Relaxed structures from a DFT study of SiFI3 adsorbed on Si-terminated PtSi(011) (axes b < a < c)

They can include metastable forms and reference structures, such as a clean host or a free molecule. Learned potentials proposed many of the starting structures, and made any amorphous part.

A slab (FI3Pt48Si49), relaxed in rev-vdW-DF2 with the first 48 atoms held:
101
Lattice="13.2958 0 0 -5.9615 11.8844 0 0 0 27.5" pbc="T T F"
Si 6.135 1.099 6
Si 12.101 1.52 6
Si 1.321 4.07 6
Si 7.286 4.491 6
Si -3.494 7.041 6
Si 2.472 7.462 6
Si 4.988 10.012 6
Si -2.342 10.433 6
Pt 3.877 0.831 6.859
Pt 8.06 2.352 6.859
Pt -0.938 3.802 6.859
Pt 3.245 5.323 6.859
Pt 7.544 6.773 6.859
Pt -1.569 8.294 6.859
Pt 2.729 9.744 6.859
Pt 6.912 11.265 6.859
Pt 10.164 0.376 7.21
Pt 1.167 1.826 7.21
Pt 5.35 3.347 7.21
Pt 9.648 4.797 7.21
Pt 0.535 6.318 7.21
Pt 4.834 7.768 7.21
Pt -4.279 9.289 7.21
Pt 0.019 10.739 7.21
Si 7.906 0.108 8.069
Si 10.422 2.658 8.069
Si 3.091 3.079 8.069
Si 5.607 5.629 8.069
Si -1.723 6.051 8.069
Si 0.793 8.601 8.069
Si 6.758 9.022 8.069
Si -4.021 11.572 8.069
Si 4.608 0.151 9.099
Si 7.124 2.701 9.099
Si -0.206 3.122 9.099
Si 2.31 5.672 9.099
Si 8.275 6.093 9.099
Si -2.505 8.643 9.099
Si 3.461 9.065 9.099
Si 5.977 11.615 9.099
Pt 0.567 0.984 9.958
Pt 4.866 2.433 9.958
Pt 9.049 3.955 9.958
Pt 0.051 5.405 9.958
Pt 4.234 6.926 9.958
Pt 8.533 8.376 9.958
Pt -0.58 9.897 9.958
Pt 3.719 11.347 9.958
Pt 6.944 0.469 10.257
Pt 11.175 1.966 10.271
Pt 2.135 3.441 10.268
Pt 6.357 4.94 10.26
Pt -2.683 6.411 10.28
Pt 1.546 7.912 10.262
Pt 5.801 9.386 10.264
Pt -3.265 10.877 10.273
Si 2.858 1.3 11.108
Si 8.932 1.635 11.087
Si -1.946 4.267 11.104
Si 4.128 4.61 11.127
Si 6.51 7.244 11.13
Si -0.698 7.603 11.106
Si 1.693 10.216 11.119
Si 7.792 10.546 11.101
Si -0.469 1.242 12.275
Si 5.513 1.667 12.278
Si 8.023 4.222 12.281
Si 0.734 4.608 12.282
Si 3.234 7.166 12.286
Si 9.181 7.591 12.288
Si -1.602 10.152 12.28
Si 4.356 10.566 12.286
Pt 0.894 6.93 13.018
Pt 5.199 8.388 13.035
Pt 0.377 11.357 13.028
Pt 10.518 0.977 13.083
Pt 1.531 2.418 13.053
Pt 5.721 3.963 13.062
Pt 10.023 5.393 13.076
Pt -3.932 9.896 13.082
Pt 3.587 0.444 13.207
Pt 7.826 1.893 13.171
Pt -1.226 3.422 13.25
Pt 3.02 4.867 13.211
Pt 7.235 6.38 13.223
Pt -1.812 7.88 13.199
Pt 2.407 9.332 13.196
Pt 6.678 10.829 13.185
Si 9.752 3.142 14.033
Si 1.305 0.177 14.069
Si -0.993 5.747 14.06
Si 3.82 2.721 14.186
Si 4.953 6.13 14.181
Si 7.464 8.665 14.167
Si 0.132 9.111 14.171
Si 2.638 11.611 14.174
Si -1.07 2.9 16.484
I 0.927 0.388 16.555
I 9.322 3.314 16.566
I -0.447 5.698 16.607
F -0.975 2.746 18.104

A slab (FI3Pt48Si49), relaxed in rev-vdW-DF2 with the first 48 atoms held:
101
Lattice="13.2958 0 0 -5.9615 11.8844 0 0 0 27.5" pbc="T T F"
Si 6.135 1.099 6
Si 12.101 1.52 6
Si 1.321 4.07 6
Si 7.286 4.491 6
Si -3.494 7.041 6
Si 2.472 7.462 6
Si 4.988 10.012 6
Si -2.342 10.433 6
Pt 3.877 0.831 6.859
Pt 8.06 2.352 6.859
Pt -0.938 3.802 6.859
Pt 3.245 5.323 6.859
Pt 7.544 6.773 6.859
Pt -1.569 8.294 6.859
Pt 2.729 9.744 6.859
Pt 6.912 11.265 6.859
Pt 10.164 0.376 7.21
Pt 1.167 1.826 7.21
Pt 5.35 3.347 7.21
Pt 9.648 4.797 7.21
Pt 0.535 6.318 7.21
Pt 4.834 7.768 7.21
Pt -4.279 9.289 7.21
Pt 0.019 10.739 7.21
Si 7.906 0.108 8.069
Si 10.422 2.658 8.069
Si 3.091 3.079 8.069
Si 5.607 5.629 8.069
Si -1.723 6.051 8.069
Si 0.793 8.601 8.069
Si 6.758 9.022 8.069
Si -4.021 11.572 8.069
Si 4.608 0.151 9.099
Si 7.124 2.701 9.099
Si -0.206 3.122 9.099
Si 2.31 5.672 9.099
Si 8.275 6.093 9.099
Si -2.505 8.643 9.099
Si 3.461 9.065 9.099
Si 5.977 11.615 9.099
Pt 0.567 0.984 9.958
Pt 4.866 2.433 9.958
Pt 9.049 3.955 9.958
Pt 0.051 5.405 9.958
Pt 4.234 6.926 9.958
Pt 8.533 8.376 9.958
Pt -0.58 9.897 9.958
Pt 3.719 11.347 9.958
Pt 6.954 0.473 10.267
Pt 11.175 1.973 10.258
Pt 2.14 3.445 10.262
Pt 6.361 4.941 10.267
Pt -2.677 6.417 10.262
Pt 1.546 7.912 10.268
Pt 5.805 9.387 10.268
Pt -3.269 10.884 10.266
Si 2.846 1.301 11.12
Si 8.941 1.645 11.116
Si -1.966 4.274 11.112
Si 4.129 4.611 11.121
Si 6.51 7.244 11.123
Si -0.686 7.582 11.12
Si 1.696 10.215 11.124
Si 7.795 10.553 11.123
Si -0.433 1.221 12.286
Si 5.533 1.644 12.293
Si 8.04 4.196 12.29
Si 0.718 4.615 12.288
Si 3.229 7.168 12.29
Si 9.195 7.589 12.288
Si -1.582 10.138 12.289
Si 4.383 10.554 12.293
Pt 10.533 0.981 13.011
Pt 1.548 2.426 13.038
Pt 10.022 5.399 13.028
Pt 0.905 6.923 13.05
Pt -3.908 9.896 13.045
Pt 5.717 3.953 13.051
Pt 5.209 8.369 13.053
Pt 0.396 11.339 13.055
Pt 3.577 0.428 13.201
Pt 7.834 1.9 13.199
Pt -1.24 3.397 13.189
Pt 3.019 4.872 13.201
Pt 7.241 6.37 13.202
Pt -1.797 7.844 13.197
Pt 2.428 9.342 13.203
Pt 6.687 10.813 13.203
Si 1.294 0.165 14.161
Si 3.813 2.718 14.172
Si 9.78 3.132 14.15
Si -1.012 5.69 14.158
Si 4.958 6.112 14.166
Si 7.481 8.661 14.173
Si 0.145 9.082 14.165
Si 2.665 11.638 14.181
I 0.533 2.973 16.949
I 10.38 0.882 17.196
I 10.333 4.908 17.428
Si 11.599 2.874 17.944
F 11.761 2.796 19.534

A slab (FI3Pt48Si49), relaxed in rev-vdW-DF2 with the first 48 atoms held:
101
Lattice="13.2958 0 0 -5.9615 11.8844 0 0 0 27.5" pbc="T T F"
Si 6.135 1.099 6
Si 12.101 1.52 6
Si 1.321 4.07 6
Si 7.286 4.491 6
Si -3.494 7.041 6
Si 2.472 7.462 6
Si 4.988 10.012 6
Si -2.342 10.433 6
Pt 3.877 0.831 6.859
Pt 8.06 2.352 6.859
Pt -0.938 3.802 6.859
Pt 3.245 5.323 6.859
Pt 7.544 6.773 6.859
Pt -1.569 8.294 6.859
Pt 2.729 9.744 6.859
Pt 6.912 11.265 6.859
Pt 10.164 0.376 7.21
Pt 1.167 1.826 7.21
Pt 5.35 3.347 7.21
Pt 9.648 4.797 7.21
Pt 0.535 6.318 7.21
Pt 4.834 7.768 7.21
Pt -4.279 9.289 7.21
Pt 0.019 10.739 7.21
Si 7.906 0.108 8.069
Si 10.422 2.658 8.069
Si 3.091 3.079 8.069
Si 5.607 5.629 8.069
Si -1.723 6.051 8.069
Si 0.793 8.601 8.069
Si 6.758 9.022 8.069
Si -4.021 11.572 8.069
Si 4.608 0.151 9.099
Si 7.124 2.701 9.099
Si -0.206 3.122 9.099
Si 2.31 5.672 9.099
Si 8.275 6.093 9.099
Si -2.505 8.643 9.099
Si 3.461 9.065 9.099
Si 5.977 11.615 9.099
Pt 0.567 0.984 9.958
Pt 4.866 2.433 9.958
Pt 9.049 3.955 9.958
Pt 0.051 5.405 9.958
Pt 4.234 6.926 9.958
Pt 8.533 8.376 9.958
Pt -0.58 9.897 9.958
Pt 3.719 11.347 9.958
Pt 6.94 0.473 10.272
Pt 11.172 1.96 10.289
Pt 2.135 3.443 10.273
Pt 6.354 4.939 10.262
Pt -2.681 6.418 10.262
Pt 1.543 7.907 10.261
Pt 5.803 9.384 10.26
Pt -3.261 10.879 10.271
Si 2.858 1.301 11.112
Si 8.924 1.655 11.07
Si -1.951 4.277 11.111
Si 4.128 4.607 11.127
Si 6.51 7.243 11.125
Si -0.69 7.585 11.123
Si 1.685 10.21 11.091
Si 7.796 10.545 11.106
Si -0.468 1.239 12.276
Si 5.53 1.653 12.278
Si 8.016 4.222 12.27
Si 0.717 4.619 12.287
Si 3.238 7.155 12.281
Si 9.176 7.605 12.291
Si -1.588 10.138 12.293
Si 4.388 10.557 12.28
Pt 10.016 5.409 13.031
Pt 0.909 6.93 13.03
Pt 5.197 8.381 13.047
Pt 10.519 0.972 13.122
Pt 1.529 2.41 13.051
Pt 5.718 3.959 13.061
Pt -3.92 9.902 13.077
Pt 0.384 11.337 13.089
Pt 3.601 0.444 13.209
Pt 7.841 1.915 13.173
Pt -1.229 3.417 13.217
Pt 3.01 4.863 13.204
Pt 7.228 6.38 13.216
Pt -1.812 7.844 13.198
Pt 2.409 9.336 13.169
Pt 6.689 10.823 13.199
Si 9.767 3.186 14.035
Si 1.317 0.175 14.076
Si 2.641 11.626 14.056
Si 3.824 2.722 14.177
Si -0.989 5.712 14.175
Si 4.947 6.116 14.186
Si 7.47 8.66 14.176
Si 0.123 9.071 14.174
I 9.285 3.495 16.54
I 0.978 0.3 16.582
Si 11.215 1.228 16.574
I 3.13 11.126 16.559
F 11.324 1.227 18.198

A slab (FI3Pt48Si49), relaxed in rev-vdW-DF2 with the first 48 atoms held:
101
Lattice="13.2958 0 0 -5.9615 11.8844 0 0 0 27.5" pbc="T T F"
Si 6.135 1.099 6
Si 12.101 1.52 6
Si 1.321 4.07 6
Si 7.286 4.491 6
Si -3.494 7.041 6
Si 2.472 7.462 6
Si 4.988 10.012 6
Si -2.342 10.433 6
Pt 3.877 0.831 6.859
Pt 8.06 2.352 6.859
Pt -0.938 3.802 6.859
Pt 3.245 5.323 6.859
Pt 7.544 6.773 6.859
Pt -1.569 8.294 6.859
Pt 2.729 9.744 6.859
Pt 6.912 11.265 6.859
Pt 10.164 0.376 7.21
Pt 1.167 1.826 7.21
Pt 5.35 3.347 7.21
Pt 9.648 4.797 7.21
Pt 0.535 6.318 7.21
Pt 4.834 7.768 7.21
Pt -4.279 9.289 7.21
Pt 0.019 10.739 7.21
Si 7.906 0.108 8.069
Si 10.422 2.658 8.069
Si 3.091 3.079 8.069
Si 5.607 5.629 8.069
Si -1.723 6.051 8.069
Si 0.793 8.601 8.069
Si 6.758 9.022 8.069
Si -4.021 11.572 8.069
Si 4.608 0.151 9.099
Si 7.124 2.701 9.099
Si -0.206 3.122 9.099
Si 2.31 5.672 9.099
Si 8.275 6.093 9.099
Si -2.505 8.643 9.099
Si 3.461 9.065 9.099
Si 5.977 11.615 9.099
Pt 0.567 0.984 9.958
Pt 4.866 2.433 9.958
Pt 9.049 3.955 9.958
Pt 0.051 5.405 9.958
Pt 4.234 6.926 9.958
Pt 8.533 8.376 9.958
Pt -0.58 9.897 9.958
Pt 3.719 11.347 9.958
Pt 6.952 0.475 10.262
Pt 11.175 1.969 10.268
Pt 2.138 3.445 10.268
Pt 6.36 4.941 10.266
Pt -2.675 6.415 10.267
Pt 1.547 7.915 10.258
Pt 5.807 9.387 10.262
Pt -3.268 10.884 10.267
Si 2.843 1.302 11.123
Si 8.943 1.64 11.12
Si -1.971 4.273 11.124
Si 4.128 4.612 11.122
Si 6.514 7.244 11.12
Si -0.688 7.587 11.115
Si 1.701 10.216 11.112
Si 7.796 10.553 11.122
Si -0.438 1.226 12.29
Si 5.529 1.646 12.288
Si 8.046 4.196 12.289
Si 0.716 4.611 12.293
Si 3.234 7.164 12.286
Si 9.2 7.586 12.292
Si -1.588 10.137 12.29
Si 4.386 10.557 12.288
Pt 10.534 0.981 13.049
Pt 5.721 3.954 13.045
Pt 0.904 6.923 13.009
Pt 5.216 8.369 13.038
Pt -3.911 9.895 13.05
Pt 0.394 11.341 13.03
Pt 1.542 2.427 13.053
Pt 10.025 5.396 13.055
Pt 3.574 0.428 13.202
Pt 7.832 1.901 13.198
Pt -1.239 3.4 13.203
Pt 3.02 4.87 13.202
Pt 7.245 6.37 13.201
Pt -1.794 7.842 13.199
Pt 2.427 9.339 13.19
Pt 6.687 10.814 13.201
Si 1.292 0.169 14.166
Si 3.814 2.718 14.173
Si 9.774 3.139 14.165
Si -1.002 5.696 14.182
Si 4.961 6.107 14.16
Si 7.481 8.661 14.172
Si 0.151 9.073 14.15
Si 2.656 11.632 14.158
I 4.202 8.909 16.96
I 0.744 6.834 17.185
I 0.713 10.859 17.434
Si 1.968 8.817 17.947
F 2.124 8.734 19.538

A slab (FI3Pt48Si49), relaxed in rev-vdW-DF2 with the first 48 atoms held:
101
Lattice="13.2958 0 0 -5.9615 11.8844 0 0 0 27.5" pbc="T T F"
Si 6.135 1.099 6
Si 12.101 1.52 6
Si 1.321 4.07 6
Si 7.286 4.491 6
Si -3.494 7.041 6
Si 2.472 7.462 6
Si 4.988 10.012 6
Si -2.342 10.433 6
Pt 3.877 0.831 6.859
Pt 8.06 2.352 6.859
Pt -0.938 3.802 6.859
Pt 3.245 5.323 6.859
Pt 7.544 6.773 6.859
Pt -1.569 8.294 6.859
Pt 2.729 9.744 6.859
Pt 6.912 11.265 6.859
Pt 10.164 0.376 7.21
Pt 1.167 1.826 7.21
Pt 5.35 3.347 7.21
Pt 9.648 4.797 7.21
Pt 0.535 6.318 7.21
Pt 4.834 7.768 7.21
Pt -4.279 9.289 7.21
Pt 0.019 10.739 7.21
Si 7.906 0.108 8.069
Si 10.422 2.658 8.069
Si 3.091 3.079 8.069
Si 5.607 5.629 8.069
Si -1.723 6.051 8.069
Si 0.793 8.601 8.069
Si 6.758 9.022 8.069
Si -4.021 11.572 8.069
Si 4.608 0.151 9.099
Si 7.124 2.701 9.099
Si -0.206 3.122 9.099
Si 2.31 5.672 9.099
Si 8.275 6.093 9.099
Si -2.505 8.643 9.099
Si 3.461 9.065 9.099
Si 5.977 11.615 9.099
Pt 0.567 0.984 9.958
Pt 4.866 2.433 9.958
Pt 9.049 3.955 9.958
Pt 0.051 5.405 9.958
Pt 4.234 6.926 9.958
Pt 8.533 8.376 9.958
Pt -0.58 9.897 9.958
Pt 3.719 11.347 9.958
Pt 6.952 0.475 10.263
Pt 11.175 1.97 10.267
Pt 2.138 3.445 10.268
Pt 6.362 4.94 10.266
Pt -2.675 6.415 10.267
Pt 1.548 7.914 10.266
Pt 5.807 9.387 10.264
Pt -3.268 10.884 10.267
Si 2.844 1.302 11.123
Si 8.943 1.642 11.121
Si -1.972 4.273 11.124
Si 4.131 4.611 11.121
Si 6.511 7.243 11.122
Si -0.687 7.587 11.109
Si 1.701 10.217 11.111
Si 7.796 10.554 11.122
Si -0.438 1.228 12.289
Si 5.53 1.65 12.288
Si 8.045 4.198 12.292
Si 0.717 4.613 12.289
Si 3.233 7.165 12.29
Si 9.194 7.589 12.288
Si -1.59 10.142 12.287
Si 4.386 10.561 12.289
Pt 0.9 6.926 13.034
Pt 5.215 8.374 13.037
Pt 0.394 11.342 13.027
Pt 10.533 0.984 13.051
Pt 1.542 2.428 13.052
Pt 5.719 3.957 13.056
Pt 10.025 5.399 13.053
Pt -3.913 9.9 13.051
Pt 3.575 0.432 13.204
Pt 7.833 1.904 13.199
Pt -1.239 3.401 13.204
Pt 3.018 4.871 13.195
Pt 7.245 6.371 13.204
Pt -1.802 7.847 13.18
Pt 2.427 9.341 13.188
Pt 6.687 10.819 13.202
Si 1.293 0.172 14.166
Si 3.814 2.724 14.168
Si 9.774 3.141 14.17
Si -0.999 5.701 14.159
Si 4.965 6.115 14.168
Si 7.476 8.662 14.167
Si 0.145 9.083 14.154
Si 2.656 11.63 14.157
I 3.215 7.619 16.831
I 0.941 10.927 17.415
I -0.73 7.261 17.536
Si 1.288 8.572 18.013
F 1.552 8.506 19.59

A slab (FI3Pt48Si49), relaxed in rev-vdW-DF2 with the first 48 atoms held:
101
Lattice="13.2958 0 0 -5.9615 11.8844 0 0 0 27.5" pbc="T T F"
Si 6.135 1.099 6
Si 12.101 1.52 6
Si 1.321 4.07 6
Si 7.286 4.491 6
Si -3.494 7.041 6
Si 2.472 7.462 6
Si 4.988 10.012 6
Si -2.342 10.433 6
Pt 3.877 0.831 6.859
Pt 8.06 2.352 6.859
Pt -0.938 3.802 6.859
Pt 3.245 5.323 6.859
Pt 7.544 6.773 6.859
Pt -1.569 8.294 6.859
Pt 2.729 9.744 6.859
Pt 6.912 11.265 6.859
Pt 10.164 0.376 7.21
Pt 1.167 1.826 7.21
Pt 5.35 3.347 7.21
Pt 9.648 4.797 7.21
Pt 0.535 6.318 7.21
Pt 4.834 7.768 7.21
Pt -4.279 9.289 7.21
Pt 0.019 10.739 7.21
Si 7.906 0.108 8.069
Si 10.422 2.658 8.069
Si 3.091 3.079 8.069
Si 5.607 5.629 8.069
Si -1.723 6.051 8.069
Si 0.793 8.601 8.069
Si 6.758 9.022 8.069
Si -4.021 11.572 8.069
Si 4.608 0.151 9.099
Si 7.124 2.701 9.099
Si -0.206 3.122 9.099
Si 2.31 5.672 9.099
Si 8.275 6.093 9.099
Si -2.505 8.643 9.099
Si 3.461 9.065 9.099
Si 5.977 11.615 9.099
Pt 0.567 0.984 9.958
Pt 4.866 2.433 9.958
Pt 9.049 3.955 9.958
Pt 0.051 5.405 9.958
Pt 4.234 6.926 9.958
Pt 8.533 8.376 9.958
Pt -0.58 9.897 9.958
Pt 3.719 11.347 9.958
Pt 6.946 0.478 10.271
Pt 11.176 1.967 10.272
Pt 2.136 3.439 10.261
Pt 6.366 4.93 10.271
Pt -2.676 6.409 10.262
Pt 1.545 7.91 10.26
Pt 5.798 9.379 10.29
Pt -3.264 10.88 10.263
Si 2.849 1.298 11.123
Si 8.937 1.652 11.112
Si -1.973 4.27 11.127
Si 4.13 4.6 11.089
Si 6.534 7.233 11.07
Si -0.686 7.581 11.126
Si 1.688 10.212 11.106
Si 7.791 10.572 11.111
Si -0.434 1.227 12.287
Si 5.534 1.641 12.294
Si 8.054 4.198 12.278
Si 0.703 4.616 12.281
Si 3.229 7.169 12.28
Si 9.233 7.572 12.271
Si -1.557 10.125 12.292
Si 4.41 10.537 12.276
Pt 1.546 2.433 13.03
Pt 0.921 6.917 13.047
Pt -3.898 9.892 13.032
Pt 10.524 0.963 13.051
Pt 5.721 3.942 13.089
Pt 10.03 5.401 13.061
Pt 5.205 8.353 13.125
Pt 0.406 11.333 13.079
Pt 3.583 0.411 13.198
Pt 7.838 1.932 13.209
Pt -1.244 3.385 13.203
Pt 3.024 4.852 13.168
Pt 7.249 6.382 13.174
Pt -1.778 7.835 13.217
Pt 2.435 9.345 13.198
Pt 6.697 10.833 13.217
Si 7.521 8.673 14.035
Si 4.964 6.088 14.058
Si 2.659 11.654 14.075
Si 1.308 0.191 14.175
Si 3.811 2.692 14.174
Si 9.774 3.154 14.177
Si -0.991 5.678 14.185
Si 0.152 9.072 14.178
I 7.997 8.389 16.545
I 4.285 6.292 16.558
Si 5.098 9.084 16.57
I 2.926 11.411 16.58
F 5.041 9.193 18.193
